Relaxed structures from a DFT study of Ag at the Σ5 (001) twist grain boundary in fcc Rh

They can include metastable forms and reference structures, such as a clean host or a free molecule. Learned potentials proposed many of the starting structures, and made any amorphous part.

A periodic cell (AgRh149), relaxed in r2SCAN with the first 20 atoms held:
150
Lattice="6.0093 6.0093 0 -6.0093 6.0093 0 -1.7949 2.9904 29.013" pbc="T T T"
Rh 1.199 3.612 0.053
Rh 1.199 9.621 0.053
Rh -1.803 6.61 1.849
Rh 4.206 6.611 1.849
Rh 0.623 1.818 2.097
Rh -0.586 4.186 2.097
Rh -4.228 5.393 2.096
Rh 1.781 5.392 2.096
Rh 0.623 7.827 2.097
Rh -3.02 9.035 2.098
Rh 2.989 9.035 2.098
Rh -0.586 10.195 2.097
Rh -1.814 4.178 28.816
Rh -4.18 5.386 28.814
Rh -3.021 7.82 28.818
Rh 2.988 7.82 28.818
Rh -5.389 9.029 28.817
Rh 0.62 9.029 28.817
Rh -1.814 10.187 28.816
Rh -4.18 11.394 28.814
Rh -1.207 2.391 3.912
Rh -2.402 4.822 3.915
Rh 3.608 4.822 3.914
Rh -0.014 6.013 3.914
Rh -3.595 7.207 3.914
Rh 2.414 7.206 3.915
Rh -1.207 8.401 3.912
Rh -0.013 12.022 3.915
Rh 1.202 3.607 3.953
Rh 1.202 9.615 3.952
Rh 0.598 1.796 5.825
Rh -0.61 4.209 5.824
Rh -4.206 5.417 5.828
Rh 1.804 5.417 5.828
Rh -1.804 6.611 5.825
Rh 4.205 6.61 5.825
Rh 0.598 7.806 5.824
Rh -2.999 9.012 5.824
Rh 3.01 9.013 5.824
Rh -0.611 10.218 5.824
Rh -1.198 2.405 7.718
Rh 1.194 3.608 7.725
Rh -2.413 4.805 7.721
Rh -0.003 6.011 7.725
Rh -3.602 7.218 7.725
Rh 2.406 7.218 7.723
Rh -1.198 8.414 7.722
Rh 1.193 9.616 7.728
Rh -2.412 10.813 7.724
Rh -0.002 12.018 7.722
Rh -0.6 4.213 9.623
Rh -4.21 5.411 9.621
Rh 1.799 5.411 9.621
Rh -1.807 6.605 9.62
Rh 4.198 6.608 9.618
Rh -5.407 7.809 9.623
Rh 0.604 7.813 9.625
Rh -3.014 9.017 9.625
Rh 2.996 9.021 9.623
Rh -0.604 10.225 9.625
Rh -1.207 2.405 11.499
Rh 1.197 3.618 11.531
Rh -2.416 4.808 11.529
Rh 0.009 6.006 11.534
Rh -3.616 7.198 11.535
Rh 2.402 7.201 11.528
Rh -1.206 8.414 11.511
Rh 1.205 9.631 11.538
Rh -2.418 10.827 11.534
Rh 0.007 12.025 11.53
Rh -1.8 6.601 13.336
Rh 0.609 7.821 13.335
Rh -3.018 9.009 13.334
Rh -0.612 10.23 13.337
Rh -0.622 4.191 13.361
Rh 4.218 6.631 13.361
Rh -5.43 7.834 13.363
Rh 3.02 8.997 13.36
Rh -4.21 5.41 13.6
Rh 1.799 5.409 13.598
Rh -1.201 2.396 15.412
Ag -1.201 8.407 15.379
Rh -2.431 5.93 15.637
Rh 1.275 7.175 15.634
Rh -3.678 9.635 15.637
Rh 0.031 10.881 15.64
Rh 0.003 4.83 15.664
Rh -4.777 7.2 15.661
Rh 2.375 9.61 15.664
Rh -2.403 11.98 15.662
Rh -1.802 4.184 17.483
Rh -4.205 5.4 17.518
Rh 1.804 5.401 17.516
Rh -0.596 6.605 17.491
Rh -3.003 7.804 17.492
Rh 3.02 7.804 17.483
Rh -5.421 9.007 17.484
Rh 0.602 9.007 17.493
Rh -1.805 10.206 17.491
Rh -0.599 12.626 17.483
Rh -1.199 2.396 19.402
Rh -0.004 4.795 19.395
Rh -2.392 6.007 19.393
Rh -4.812 7.208 19.396
Rh 1.199 7.212 19.394
Rh -1.199 8.405 19.389
Rh -3.599 9.598 19.393
Rh 2.412 9.601 19.394
Rh -0.009 10.806 19.393
Rh -2.397 12.017 19.394
Rh -1.81 4.198 21.29
Rh -4.204 5.401 21.293
Rh 1.805 5.402 21.293
Rh -0.594 6.602 21.295
Rh -3.003 7.799 21.29
Rh 3.008 7.795 21.29
Rh -5.408 9.015 21.289
Rh 0.603 9.011 21.29
Rh -1.805 10.209 21.29
Rh -0.589 12.613 21.294
Rh 0.008 4.8 23.192
Rh -2.401 5.996 23.192
Rh -4.805 7.21 23.193
Rh 1.204 7.21 23.191
Rh -7.215 8.405 23.187
Rh -1.205 8.405 23.187
Rh -3.603 9.607 23.189
Rh 2.405 9.607 23.19
Rh 0.008 10.809 23.192
Rh -2.4 12.005 23.193
Rh -1.791 4.2 25.089
Rh -4.206 5.409 25.09
Rh -0.6 6.603 25.086
Rh -3 7.799 25.086
Rh 3.01 7.798 25.087
Rh -5.414 9.004 25.089
Rh 0.596 9.003 25.088
Rh -1.79 10.21 25.088
Rh -4.206 11.418 25.09
Rh -0.599 12.613 25.087
Rh 0 4.814 27
Rh -2.387 6.007 26.999
Rh -4.817 7.2 27
Rh 1.192 7.2 27
Rh -7.204 8.392 27.002
Rh -1.195 8.392 27.001
Rh -3.601 9.607 26.962
Rh 2.407 9.607 26.962
Rh 0 10.823 27.001
Rh -2.388 12.016 26.999

A periodic cell (AgRh149), relaxed in r2SCAN with the first 20 atoms held:
150
Lattice="6.0093 6.0093 0 -6.0093 6.0093 0 -1.7949 2.9904 29.013" pbc="T T T"
Rh 1.199 3.612 0.053
Rh 1.199 9.621 0.053
Rh -1.803 6.61 1.849
Rh 4.206 6.611 1.849
Rh 0.623 1.818 2.097
Rh -0.586 4.186 2.097
Rh -4.228 5.393 2.096
Rh 1.781 5.392 2.096
Rh 0.623 7.827 2.097
Rh -3.02 9.035 2.098
Rh 2.989 9.035 2.098
Rh -0.586 10.195 2.097
Rh -1.814 4.178 28.816
Rh -4.18 5.386 28.814
Rh -3.021 7.82 28.818
Rh 2.988 7.82 28.818
Rh -5.389 9.029 28.817
Rh 0.62 9.029 28.817
Rh -1.814 10.187 28.816
Rh -4.18 11.394 28.814
Rh -1.207 2.391 3.91
Rh -2.401 4.821 3.914
Rh 3.608 4.823 3.915
Rh -0.014 6.011 3.915
Rh -3.595 7.206 3.914
Rh 2.412 7.207 3.915
Rh -1.207 8.4 3.91
Rh -0.013 12.022 3.915
Rh 1.203 3.606 3.953
Rh 1.202 9.616 3.952
Rh 0.599 1.796 5.824
Rh -0.61 4.209 5.825
Rh -4.206 5.416 5.829
Rh 1.804 5.417 5.83
Rh -1.803 6.61 5.824
Rh 4.206 6.61 5.825
Rh 0.598 7.805 5.825
Rh -2.998 9.011 5.824
Rh 3.011 9.011 5.823
Rh -0.611 10.218 5.823
Rh -1.198 2.404 7.72
Rh 1.194 3.606 7.727
Rh -2.413 4.799 7.724
Rh -0.003 6.009 7.724
Rh -3.598 7.217 7.725
Rh 2.407 7.218 7.724
Rh -1.198 8.414 7.721
Rh 1.19 9.617 7.728
Rh -2.412 10.813 7.723
Rh -0.001 12.022 7.725
Rh -0.6 4.217 9.624
Rh -4.21 5.411 9.616
Rh 1.8 5.411 9.631
Rh -1.811 6.607 9.617
Rh 4.199 6.602 9.619
Rh -5.406 7.807 9.623
Rh 0.608 7.809 9.624
Rh -3.017 9.02 9.625
Rh 2.997 9.022 9.623
Rh -0.599 10.222 9.623
Rh -1.206 2.405 11.498
Rh 1.197 3.607 11.525
Rh -2.418 4.809 11.531
Rh -0.001 6.014 11.524
Rh -3.608 7.197 11.531
Rh 2.403 7.21 11.524
Rh -1.206 8.414 11.499
Rh 1.198 9.63 11.534
Rh -2.406 10.817 11.523
Rh 0.01 12.022 11.532
Rh -0.675 4.18 13.379
Rh -1.778 6.613 13.353
Rh 4.273 6.641 13.378
Rh -5.415 7.844 13.354
Rh 0.569 7.886 13.38
Rh -2.977 8.943 13.378
Rh 3.005 8.986 13.351
Rh -0.633 10.216 13.353
Rh -4.209 5.409 13.602
Ag 1.8 5.408 13.636
Rh -1.201 2.397 15.414
Rh -1.202 8.406 15.418
Rh -0.011 4.808 15.683
Rh -2.421 5.984 15.656
Rh -4.788 7.185 15.651
Rh 1.21 7.216 15.679
Rh -3.614 9.597 15.679
Rh 2.385 9.627 15.654
Rh 0.019 10.827 15.658
Rh -2.39 12.004 15.681
Rh -1.805 4.187 17.485
Rh -4.206 5.401 17.516
Rh 1.804 5.401 17.503
Rh -0.607 6.617 17.48
Rh -2.993 7.804 17.487
Rh 3.02 7.813 17.48
Rh -5.421 8.999 17.481
Rh 0.592 9.008 17.488
Rh -1.796 10.194 17.479
Rh -0.597 12.624 17.485
Rh -1.199 2.396 19.398
Rh -0.007 4.801 19.392
Rh -2.397 6.007 19.393
Rh -4.811 7.208 19.395
Rh 1.202 7.21 19.393
Rh -1.2 8.406 19.397
Rh -3.604 9.601 19.392
Rh 2.41 9.603 19.394
Rh -0.005 10.806 19.393
Rh -2.395 12.013 19.391
Rh -1.805 4.199 21.292
Rh -4.205 5.402 21.295
Rh 1.805 5.402 21.292
Rh -0.593 6.603 21.294
Rh -3.002 7.8 21.291
Rh 3.006 7.799 21.289
Rh -5.407 9.012 21.289
Rh 0.601 9.011 21.291
Rh -1.807 10.209 21.289
Rh -0.595 12.613 21.296
Rh 0.008 4.801 23.191
Rh -2.401 5.997 23.191
Rh -4.806 7.211 23.191
Rh 1.204 7.21 23.192
Rh -7.215 8.406 23.189
Rh -1.206 8.406 23.188
Rh -3.604 9.608 23.189
Rh 2.406 9.607 23.189
Rh 0.007 10.809 23.191
Rh -2.401 12.006 23.192
Rh -1.791 4.2 25.088
Rh -4.206 5.409 25.088
Rh -0.599 6.603 25.086
Rh -3 7.798 25.086
Rh 3.009 7.798 25.087
Rh -5.413 9.005 25.088
Rh 0.595 9.004 25.088
Rh -1.791 10.211 25.089
Rh -4.206 11.419 25.089
Rh -0.6 12.613 25.085
Rh 0 4.814 27
Rh -2.388 6.006 26.999
Rh -4.817 7.2 27
Rh 1.192 7.2 27
Rh -7.204 8.392 27.001
Rh -1.195 8.392 27.001
Rh -3.602 9.607 26.962
Rh 2.407 9.608 26.962
Rh 0 10.823 27
Rh -2.387 12.016 26.999

A periodic cell (AgRh149), relaxed in r2SCAN with the first 20 atoms held:
150
Lattice="6.0093 6.0093 0 -6.0093 6.0093 0 -1.7949 2.9904 29.013" pbc="T T T"
Rh 1.199 3.612 0.053
Rh 1.199 9.621 0.053
Rh -1.803 6.61 1.849
Rh 4.206 6.611 1.849
Rh 0.623 1.818 2.097
Rh -0.586 4.186 2.097
Rh -4.228 5.393 2.096
Rh 1.781 5.392 2.096
Rh 0.623 7.827 2.097
Rh -3.02 9.035 2.098
Rh 2.989 9.035 2.098
Rh -0.586 10.195 2.097
Rh -1.814 4.178 28.816
Rh -4.18 5.386 28.814
Rh -3.021 7.82 28.818
Rh 2.988 7.82 28.818
Rh -5.389 9.029 28.817
Rh 0.62 9.029 28.817
Rh -1.814 10.187 28.816
Rh -4.18 11.394 28.814
Rh -1.212 2.391 3.911
Rh -2.405 4.822 3.914
Rh 3.604 4.822 3.913
Rh -0.018 6.013 3.913
Rh -3.601 7.207 3.914
Rh 2.409 7.207 3.914
Rh -1.211 8.401 3.911
Rh -0.018 12.022 3.914
Rh 1.198 3.607 3.951
Rh 1.199 9.616 3.951
Rh 0.589 1.797 5.822
Rh -0.62 4.211 5.822
Rh -4.215 5.418 5.828
Rh 1.794 5.418 5.827
Rh -1.813 6.612 5.824
Rh 4.196 6.61 5.824
Rh 0.589 7.806 5.823
Rh -3.008 9.014 5.823
Rh 3.002 9.013 5.823
Rh -0.619 10.219 5.822
Rh -1.212 2.405 7.719
Rh 1.177 3.609 7.723
Rh -2.427 4.806 7.721
Rh -0.016 6.011 7.723
Rh -3.616 7.222 7.721
Rh 2.395 7.219 7.723
Rh -1.21 8.416 7.719
Rh 1.182 9.617 7.725
Rh -2.427 10.815 7.721
Rh -0.015 12.021 7.722
Rh -0.622 4.214 9.621
Rh -4.229 5.414 9.622
Rh 1.781 5.411 9.62
Rh -1.828 6.603 9.614
Rh 4.186 6.609 9.618
Rh -5.422 7.815 9.624
Rh 0.588 7.814 9.621
Rh -3.035 9.02 9.618
Rh 2.977 9.021 9.623
Rh -0.621 10.233 9.62
Rh -1.232 2.41 11.504
Rh 1.179 3.614 11.533
Rh -2.437 4.816 11.537
Rh -0.016 6.003 11.527
Rh -3.635 7.196 11.535
Rh 2.376 7.199 11.534
Rh -1.244 8.426 11.476
Rh 1.183 9.646 11.529
Rh -2.437 10.828 11.53
Rh -0.013 12.026 11.538
Rh 0.518 7.864 13.266
Rh -3.013 8.988 13.348
Rh -0.645 4.194 13.363
Rh -1.8 6.631 13.354
Rh 4.189 6.638 13.354
Rh -5.449 7.836 13.366
Rh 2.978 8.993 13.36
Rh -0.657 10.212 13.37
Rh 1.783 5.378 13.544
Rh -4.227 5.417 13.597
Rh -1.188 2.381 15.412
Rh -1.23 8.421 15.406
Rh -4.754 7.183 15.65
Ag 1.301 7.19 15.574
Rh -2.32 11.939 15.649
Rh 0.032 4.771 15.666
Rh -2.376 5.988 15.663
Rh -3.609 9.625 15.661
Rh 2.442 9.67 15.663
Rh 0.073 10.805 15.667
Rh -1.768 4.184 17.487
Rh -4.167 5.406 17.528
Rh 1.845 5.382 17.534
Rh -0.589 6.605 17.497
Rh -2.96 7.808 17.481
Rh 3.083 7.805 17.51
Rh -5.393 8.994 17.483
Rh 0.626 9.009 17.505
Rh -1.765 10.176 17.479
Rh -0.567 12.611 17.48
Rh -1.162 2.393 19.401
Rh 0.024 4.799 19.394
Rh -2.373 6.001 19.404
Rh -4.781 7.209 19.401
Rh 1.23 7.204 19.386
Rh -1.167 8.396 19.396
Rh -3.571 9.593 19.395
Rh 2.436 9.59 19.395
Rh 0.02 10.805 19.395
Rh -2.369 12.01 19.392
Rh -1.782 4.195 21.295
Rh -4.174 5.399 21.29
Rh 1.828 5.397 21.296
Rh -0.57 6.599 21.297
Rh -2.981 7.803 21.291
Rh 3.031 7.793 21.293
Rh -5.39 9.007 21.289
Rh 0.625 9.008 21.292
Rh -1.783 10.205 21.293
Rh -0.568 12.602 21.294
Rh 0.026 4.796 23.194
Rh -2.382 5.993 23.194
Rh -4.788 7.207 23.193
Rh 1.222 7.206 23.193
Rh -7.198 8.402 23.19
Rh -1.188 8.402 23.189
Rh -3.585 9.604 23.192
Rh 2.423 9.604 23.19
Rh 0.026 10.806 23.193
Rh -2.381 12.003 23.192
Rh -1.778 4.199 25.092
Rh -4.193 5.407 25.089
Rh -0.587 6.603 25.087
Rh -2.988 7.796 25.087
Rh 3.023 7.795 25.087
Rh -5.402 9.001 25.089
Rh 0.609 9.002 25.088
Rh -1.779 10.208 25.093
Rh -4.194 11.416 25.089
Rh -0.586 12.61 25.086
Rh 0.006 4.813 27.001
Rh -2.381 6.005 27
Rh -4.811 7.199 27.001
Rh 1.199 7.199 27
Rh -7.198 8.391 27.001
Rh -1.188 8.39 27.002
Rh -3.596 9.606 26.962
Rh 2.413 9.606 26.963
Rh 0.006 10.822 27
Rh -2.381 12.015 27

A periodic cell (AgRh149), relaxed in r2SCAN with the first 20 atoms held:
150
Lattice="6.0093 6.0093 0 -6.0093 6.0093 0 -1.7949 2.9904 29.013" pbc="T T T"
Rh 1.199 3.612 0.053
Rh 1.199 9.621 0.053
Rh -1.803 6.61 1.849
Rh 4.206 6.611 1.849
Rh 0.623 1.818 2.097
Rh -0.586 4.186 2.097
Rh -4.228 5.393 2.096
Rh 1.781 5.392 2.096
Rh 0.623 7.827 2.097
Rh -3.02 9.035 2.098
Rh 2.989 9.035 2.098
Rh -0.586 10.195 2.097
Rh -1.814 4.178 28.816
Rh -4.18 5.386 28.814
Rh -3.021 7.82 28.818
Rh 2.988 7.82 28.818
Rh -5.389 9.029 28.817
Rh 0.62 9.029 28.817
Rh -1.814 10.187 28.816
Rh -4.18 11.394 28.814
Rh -1.205 2.397 3.912
Rh -2.399 4.828 3.914
Rh 3.61 4.828 3.913
Rh -0.012 6.018 3.913
Rh -3.594 7.212 3.914
Rh 2.416 7.212 3.913
Rh -1.205 8.407 3.912
Rh -0.012 12.027 3.914
Rh 1.203 3.612 3.952
Rh 1.204 9.621 3.952
Rh 0.601 1.806 5.823
Rh -0.606 4.22 5.823
Rh -4.203 5.428 5.828
Rh 1.807 5.428 5.827
Rh -1.801 6.621 5.823
Rh 4.208 6.621 5.824
Rh 0.601 7.817 5.822
Rh -2.997 9.023 5.823
Rh 3.014 9.024 5.823
Rh -0.608 10.23 5.823
Rh -1.194 2.42 7.719
Rh 1.198 3.624 7.725
Rh -2.406 4.82 7.72
Rh 0.002 6.029 7.72
Rh -3.598 7.233 7.722
Rh 2.411 7.234 7.723
Rh -1.195 8.431 7.719
Rh 1.198 9.633 7.725
Rh -2.409 10.828 7.722
Rh 0.001 12.034 7.722
Rh -0.597 4.239 9.618
Rh -4.204 5.434 9.622
Rh 1.802 5.433 9.62
Rh -1.802 6.626 9.619
Rh 4.206 6.626 9.616
Rh -5.393 7.833 9.62
Rh 0.606 7.834 9.621
Rh -3.008 9.036 9.623
Rh 2.996 9.042 9.619
Rh -0.597 10.246 9.623
Rh -1.192 2.447 11.476
Rh 1.21 3.643 11.534
Rh -2.416 4.841 11.534
Rh 0.006 6.036 11.533
Rh -3.603 7.225 11.537
Rh 2.394 7.229 11.526
Rh -1.199 8.444 11.504
Rh 1.208 9.653 11.54
Rh -2.414 10.848 11.534
Rh 0.028 12.042 11.526
Rh 4.254 6.696 13.266
Rh -0.63 4.219 13.351
Rh -1.785 6.654 13.365
Rh -5.416 7.871 13.372
Rh 0.588 7.86 13.364
Rh -2.979 9.032 13.353
Rh 3.025 9.014 13.351
Rh -0.624 10.248 13.36
Rh 1.776 5.43 13.545
Rh -4.198 5.432 13.596
Rh -1.18 2.425 15.407
Rh -1.212 8.396 15.412
Ag -2.41 11.912 15.575
Rh 0.026 4.804 15.662
Rh -2.417 5.947 15.65
Rh -4.804 7.134 15.664
Rh 1.176 7.173 15.661
Rh -3.671 9.527 15.652
Rh 2.398 9.58 15.665
Rh 0.072 10.772 15.662
Rh -1.794 4.155 17.48
Rh -4.194 5.362 17.528
Rh 1.789 5.363 17.534
Rh -0.606 6.59 17.482
Rh -2.998 7.773 17.48
Rh 3.01 7.793 17.498
Rh -5.432 8.968 17.481
Rh 0.593 8.972 17.488
Rh -1.794 10.133 17.51
Rh -0.589 12.586 17.504
Rh -1.203 2.364 19.395
Rh -0.01 4.768 19.396
Rh -2.391 5.978 19.4
Rh -4.805 7.183 19.396
Rh 1.207 7.179 19.397
Rh -1.197 8.369 19.402
Rh -3.601 9.574 19.391
Rh 2.409 9.578 19.404
Rh -0.012 10.78 19.396
Rh -2.396 11.986 19.384
Rh -1.798 4.178 21.292
Rh -4.203 5.372 21.29
Rh 1.804 5.378 21.296
Rh -0.594 6.585 21.294
Rh -3.009 7.774 21.29
Rh 3.008 7.776 21.293
Rh -5.407 8.989 21.292
Rh 0.601 8.988 21.295
Rh -1.808 10.185 21.294
Rh -0.593 12.59 21.296
Rh 0.009 4.782 23.195
Rh -2.401 5.979 23.193
Rh -4.806 7.192 23.193
Rh 1.203 7.192 23.193
Rh -7.215 8.388 23.189
Rh -1.206 8.388 23.19
Rh -3.604 9.588 23.19
Rh 2.405 9.589 23.192
Rh 0.008 10.793 23.192
Rh -2.401 11.988 23.193
Rh -1.791 4.189 25.089
Rh -4.206 5.397 25.089
Rh -0.6 6.591 25.087
Rh -3 7.785 25.087
Rh 3.011 7.786 25.087
Rh -5.414 8.992 25.093
Rh 0.596 8.992 25.091
Rh -1.792 10.197 25.089
Rh -4.206 11.408 25.089
Rh -0.599 12.599 25.086
Rh 0 4.807 27
Rh -2.387 6 27
Rh -4.818 7.194 27
Rh 1.192 7.194 27.001
Rh -7.205 8.385 27.003
Rh -1.194 8.386 27.001
Rh -3.601 9.602 26.963
Rh 2.407 9.602 26.962
Rh 0 10.817 27.001
Rh -2.387 12.01 27

A periodic cell (AgRh149), relaxed in r2SCAN with the first 20 atoms held:
150
Lattice="6.0093 6.0093 0 -6.0093 6.0093 0 -1.7949 2.9904 29.013" pbc="T T T"
Rh 1.199 3.612 0.053
Rh 1.199 9.621 0.053
Rh -1.803 6.61 1.849
Rh 4.206 6.611 1.849
Rh 0.623 1.818 2.097
Rh -0.586 4.186 2.097
Rh -4.228 5.393 2.096
Rh 1.781 5.392 2.096
Rh 0.623 7.827 2.097
Rh -3.02 9.035 2.098
Rh 2.989 9.035 2.098
Rh -0.586 10.195 2.097
Rh -1.814 4.178 28.816
Rh -4.18 5.386 28.814
Rh -3.021 7.82 28.818
Rh 2.988 7.82 28.818
Rh -5.389 9.029 28.817
Rh 0.62 9.029 28.817
Rh -1.814 10.187 28.816
Rh -4.18 11.394 28.814
Rh -1.207 2.386 3.911
Rh -2.401 4.817 3.913
Rh 3.607 4.816 3.913
Rh -0.014 6.007 3.913
Rh -3.596 7.201 3.914
Rh 2.414 7.201 3.913
Rh -1.207 8.394 3.91
Rh -0.014 12.016 3.914
Rh 1.202 3.601 3.951
Rh 1.202 9.611 3.951
Rh 0.597 1.784 5.823
Rh -0.611 4.198 5.823
Rh -4.207 5.405 5.829
Rh 1.802 5.405 5.828
Rh -1.804 6.599 5.824
Rh 4.204 6.599 5.823
Rh 0.598 7.794 5.823
Rh -3 9 5.822
Rh 3.01 9.002 5.822
Rh -0.611 10.207 5.822
Rh -1.199 2.389 7.719
Rh 1.192 3.59 7.726
Rh -2.413 4.788 7.721
Rh -0.003 5.994 7.723
Rh -3.603 7.201 7.723
Rh 2.406 7.2 7.722
Rh -1.198 8.396 7.718
Rh 1.193 9.601 7.724
Rh -2.414 10.793 7.719
Rh -0.007 12.002 7.72
Rh -0.605 4.193 9.621
Rh -4.213 5.387 9.622
Rh 1.8 5.388 9.619
Rh -1.811 6.584 9.618
Rh 4.199 6.581 9.613
Rh -5.402 7.788 9.619
Rh 0.601 7.793 9.623
Rh -3.013 8.995 9.621
Rh 2.987 8.996 9.62
Rh -0.606 10.203 9.624
Rh -1.218 2.363 11.476
Rh 1.21 3.59 11.528
Rh -2.433 4.79 11.525
Rh 0.01 5.984 11.533
Rh -3.615 7.175 11.537
Rh 2.392 7.175 11.53
Rh -1.211 8.385 11.503
Rh 1.196 9.603 11.54
Rh -2.411 10.796 11.532
Rh 0.012 11.991 11.535
Rh -0.653 4.126 13.264
Rh 4.229 6.602 13.349
Rh -1.784 6.583 13.36
Rh -5.431 7.817 13.354
Rh 0.572 7.799 13.354
Rh -2.993 8.97 13.361
Rh 3.01 8.959 13.369
Rh -0.624 10.177 13.366
Rh 1.828 5.391 13.545
Rh -4.216 5.387 13.597
Rh -1.214 2.363 15.405
Rh -1.18 8.413 15.412
Ag 0.019 4.89 15.579
Rh 1.281 7.28 15.647
Rh -2.462 6.035 15.662
Rh -4.79 7.227 15.662
Rh -3.568 9.635 15.665
Rh 2.412 9.674 15.668
Rh 0.027 10.858 15.653
Rh -2.415 12.002 15.661
Rh -1.804 4.221 17.506
Rh -4.207 5.436 17.528
Rh 1.83 5.435 17.534
Rh -0.598 6.675 17.509
Rh -2.985 7.835 17.487
Rh 3.041 7.838 17.48
Rh -5.402 9.013 17.5
Rh 0.608 9.033 17.481
Rh -1.786 10.217 17.482
Rh -0.598 12.652 17.48
Rh -1.187 2.425 19.396
Rh 0.003 4.824 19.384
Rh -2.381 6.029 19.396
Rh -4.8 7.229 19.405
Rh 1.209 7.232 19.392
Rh -1.192 8.438 19.402
Rh -3.598 9.628 19.395
Rh 2.413 9.624 19.394
Rh -0.002 10.832 19.4
Rh -2.383 12.041 19.396
Rh -1.799 4.22 21.292
Rh -4.199 5.429 21.29
Rh 1.813 5.422 21.296
Rh -0.584 6.625 21.298
Rh -2.994 7.82 21.296
Rh 3.014 7.819 21.293
Rh -5.4 9.032 21.293
Rh 0.616 9.034 21.29
Rh -1.797 10.224 21.289
Rh -0.594 12.631 21.296
Rh 0.014 4.816 23.193
Rh -2.395 6.012 23.192
Rh -4.799 7.226 23.194
Rh 1.21 7.227 23.193
Rh -7.209 8.421 23.189
Rh -1.2 8.421 23.191
Rh -3.597 9.623 23.191
Rh 2.413 9.623 23.19
Rh 0.014 10.825 23.193
Rh -2.395 12.022 23.195
Rh -1.788 4.212 25.089
Rh -4.202 5.419 25.089
Rh -0.594 6.615 25.086
Rh -2.996 7.808 25.09
Rh 3.014 7.808 25.091
Rh -5.411 9.015 25.089
Rh 0.601 9.016 25.089
Rh -1.786 10.221 25.09
Rh -4.202 11.428 25.09
Rh -0.595 12.623 25.087
Rh 0.002 4.82 27.002
Rh -2.385 6.011 27
Rh -4.814 7.205 26.999
Rh 1.193 7.205 27.001
Rh -7.201 8.398 27.002
Rh -1.193 8.398 27
Rh -3.6 9.613 26.962
Rh 2.409 9.612 26.963
Rh 0.002 10.829 27.002
Rh -2.386 12.021 26.999
